Relaxed structures: Fm-3m Pt(111) on Cmcm HfSi2(021)

9 cells of Pt(111) on 2 of HfSi2(021), with [2-31] along [100]; the film is strained by +0.8% and −2.4% in the plane and +1.3% along its normal. The learned potential PET-MAD placed the film on the substrate, for up to three pairs of terminations. DFT then relaxed up to 6 Å on each side of the interface, with the rest of the substrate held and the rest of the film rigid, and the same atoms of each slab alone.

The interface (Hf16Pt54Si32), relaxed in r2SCAN+rVV10:
102
Lattice="-7.299 0 0 1.8248 -8.1304 0 0 0 38.4" pbc="T T F"
Si -3.645 -3.182 6.637
Si 0.004 -3.182 6.637
Si -3.647 -6.95 7.075
Si 0.003 -6.95 7.075
Hf -5.472 -1.442 7.747
Hf -1.822 -1.442 7.747
Hf -5.474 -4.927 7.917
Hf -1.825 -4.927 7.917
Si -5.472 -7.652 8.576
Si -1.822 -7.652 8.576
Si -3.648 -2.999 8.961
Si 0.001 -2.999 8.961
Si -3.65 -5.202 9.882
Si 0 -5.202 9.882
Si -5.474 -0.407 10.303
Si -1.824 -0.407 10.303
Hf -5.474 -3.094 10.951
Hf -1.824 -3.094 10.951
Hf -5.475 -6.647 11.223
Hf -1.826 -6.647 11.223
Si -3.65 -1.217 11.885
Si 0 -1.217 11.885
Si -3.649 -4.587 12.233
Si 0 -4.587 12.233
Si -3.649 -6.79 13.165
Si 0 -6.79 13.165
Si -5.474 -2.036 13.522
Si -1.823 -2.038 13.521
Hf -5.474 -4.729 14.194
Hf -1.821 -4.73 14.184
Hf -3.655 -0.14 14.464
Hf -0.006 -0.145 14.465
Si 0.003 -2.853 15.145
Si -3.649 -2.841 15.117
Si -3.645 -6.193 15.489
Si 0.006 -6.207 15.501
Si -5.505 -0.262 16.449
Si -1.821 -0.288 16.444
Si -5.451 -3.688 16.803
Si -1.827 -3.693 16.769
Hf -5.442 -6.385 17.447
Hf -1.839 -6.396 17.422
Hf -3.689 -1.792 17.722
Hf -0.012 -1.815 17.794
Si 0.029 -4.503 18.249
Si -3.594 -4.417 18.395
Si 0.027 -8.051 18.691
Si -3.673 -8.043 18.741
Pt 0.11 -6.155 20.011
Pt -1.809 -8.096 20.152
Pt -5.13 -4.444 20.201
Pt -3.038 -2.689 20.195
Pt -5.647 -1.803 20.15
Pt -2.499 -5.38 20.252
Pt -0.448 -3.5 20.259
Pt -4.666 -7.038 20.489
Pt -0.917 -0.942 20.487
Pt -0.308 -7.747 22.605
Pt -2.915 -6.874 22.633
Pt -0.887 -5.07 22.576
Pt -3.542 -4.178 22.622
Pt -6.149 -3.236 22.585
Pt -4.131 -1.444 22.582
Pt -5.599 -5.928 22.716
Pt -1.529 -2.39 22.675
Pt -6.766 -0.556 22.724
Pt -1.366 -6.608 24.916
Pt -4.004 -5.722 24.95
Pt 0.645 -4.786 24.941
Pt -1.984 -3.911 24.923
Pt -4.608 -2.998 24.913
Pt 0.057 -2.101 24.948
Pt -2.584 -1.193 24.932
Pt -5.204 -0.294 24.94
Pt 1.25 -7.515 24.95
Pt -4.503 -7.267 27.211
Pt 0.16 -6.364 27.211
Pt -2.476 -5.46 27.211
Pt -5.112 -4.557 27.211
Pt -0.448 -3.654 27.211
Pt -3.084 -2.75 27.211
Pt -5.72 -1.847 27.211
Pt -1.057 -0.944 27.211
Pt -3.693 -0.04 27.211
Pt -0.313 -7.875 29.488
Pt -2.948 -6.971 29.488
Pt -5.584 -6.068 29.488
Pt -0.921 -5.164 29.488
Pt -3.557 -4.261 29.488
Pt -6.192 -3.358 29.488
Pt -1.529 -2.454 29.488
Pt -4.165 -1.551 29.488
Pt -6.8 -0.647 29.488
Pt 1.24 -7.578 31.805
Pt -1.395 -6.674 31.805
Pt -4.031 -5.771 31.805
Pt 0.632 -4.868 31.805
Pt -2.004 -3.964 31.805
Pt -4.639 -3.061 31.805
Pt 0.024 -2.158 31.805
Pt -2.612 -1.254 31.805
Pt -5.248 -0.351 31.805

The strained slab of Fm-3m Pt(111) alone (Pt54), relaxed in r2SCAN+rVV10:
54
Lattice="-7.299 0 0 1.8248 -8.1304 0 0 0 25.6" pbc="T T F"
Pt -1.791 -8.003 7.104
Pt -4.427 -7.1 7.105
Pt 0.236 -6.196 7.104
Pt -2.399 -5.293 7.104
Pt -5.035 -4.389 7.104
Pt -0.372 -3.486 7.104
Pt -3.007 -2.583 7.104
Pt -5.643 -1.679 7.104
Pt -0.98 -0.776 7.104
Pt -0.25 -7.729 9.409
Pt -2.885 -6.826 9.409
Pt -5.521 -5.922 9.409
Pt -0.858 -5.019 9.409
Pt -3.494 -4.116 9.409
Pt -6.13 -3.212 9.409
Pt -1.466 -2.309 9.409
Pt -4.102 -1.405 9.409
Pt -6.738 -0.502 9.409
Pt 1.289 -7.458 11.672
Pt -1.347 -6.554 11.672
Pt -3.983 -5.651 11.673
Pt 0.68 -4.748 11.672
Pt -1.955 -3.844 11.672
Pt -4.591 -2.941 11.672
Pt 0.072 -2.038 11.672
Pt -2.564 -1.134 11.672
Pt -5.199 -0.231 11.672
Pt -1.856 -8.106 13.938
Pt -4.492 -7.202 13.938
Pt 0.171 -6.299 13.938
Pt -2.464 -5.396 13.938
Pt -5.1 -4.492 13.938
Pt -0.437 -3.589 13.938
Pt -3.073 -2.685 13.938
Pt -5.708 -1.782 13.938
Pt -1.045 -0.879 13.938
Pt -0.301 -7.81 16.215
Pt -2.937 -6.906 16.215
Pt -5.572 -6.003 16.215
Pt -0.909 -5.099 16.215
Pt -3.545 -4.196 16.215
Pt -6.181 -3.293 16.215
Pt -1.517 -2.389 16.215
Pt -4.153 -1.486 16.215
Pt -6.789 -0.583 16.215
Pt 1.252 -7.513 18.532
Pt -1.384 -6.609 18.532
Pt -4.019 -5.706 18.532
Pt 0.644 -4.803 18.532
Pt -1.992 -3.899 18.532
Pt -4.628 -2.996 18.532
Pt 0.035 -2.092 18.532
Pt -2.6 -1.189 18.532
Pt -5.236 -0.286 18.532
